Trigonal BaBi2B2O7 from first principles

This crystal was modelled from BaSb2B2O7 (R32; itself a constructed crystal) by replacing Sb by Bi.

PBEsol: plane-wave DFT (our DFT code), gave the structure
HSE06: hybrid DFT (VASP), at the PBEsol geometry
SevenNet-l3i5+D3(BJ): machine-learned potential, relaxed for itself

Computing times, on virtual CPUs of a shared AMD EPYC server
Method | k-points | One run
PBEsol (our DFT code) | 6×6×6 | 49 s on 1 CPU
r2SCAN (our DFT code) | 6×6×6 | 40 s on 1 CPU
mTASK (VASP) | 6×6×6 | not given
B1WC (VASP) | 3×3×3 | not given
HSE06 (VASP) | 3×3×3 | not given
RPA@r2SCAN (VASP) | n/a | not given
SevenNet-l3i5+D3(BJ) | n/a | under 1 s on 1 CPU
One run is the wall time to compute the 12-atom cell from scratch, at fixed geometry with those k-points, plus any analysis of its bands, orbitals and charges, which differs between methods. The RPA's time for a cell covers about twenty starts of its program, on the primitive cell and several k-meshes, which count as one run.

A machine-learned potential finds that this structure, once disturbed, distorts and gains at least 8 meV per atom. Spin-orbit coupling is left out of the properties listed below, though the crystal holds Bi.

Band gap (eV): PBEsol gives 2.41, HSE06 gives 3.54
Formation energy (eV/atom): PBEsol gives −2.063, SevenNet-l3i5+D3(BJ) gives −2.055
Volume per atom (Å³): PBEsol gives 14.32, SevenNet-l3i5+D3(BJ) gives 14.63
Harmonic-mean electron mass (m_e): PBEsol gives 0.579
Harmonic-mean hole mass (m_e): PBEsol gives 1.28
Long-wavelength refractive index: PBEsol gives 2.11

In PBEsol the gap is indirect; the valence edge is mainly O p; the conduction edge is mainly Bi p and O p.

At 0 K, PBEsol finds it unstable, with imaginary vibration at the zone centre (down to 75i cm⁻¹). The RPA's numerical error is about 5 meV per atom in a crystal with a clear gap and 15 in one without, or at times three times that, so it doesn't resolve smaller differences. In RPA@r2SCAN (VASP), at the PBEsol geometry and so with some strain energy, this crystal's formation energy from the elements is −2.168 eV/atom.

data_BaBi2B2O7
_symmetry_space_group_name_H-M 'R32'
_symmetry_Int_Tables_number 155
_cell_length_a 5.123
_cell_length_b 5.123
_cell_length_c 22.683
_cell_angle_alpha 90
_cell_angle_beta 90
_cell_angle_gamma 120
loop_
_atom_site_label
_atom_site_fract_x
_atom_site_fract_y
_atom_site_fract_z
B1 0 0 0.4338
O1 0 0 0.5
O2 0.0431 0.6203 0.0771
Bi1 0 0 0.2061
Ba1 0 0 0

Ba has 6 O at 2.71 Å; Bi has 3 O at 2.08 Å; B has 4 O at 1.48 to 1.50 Å.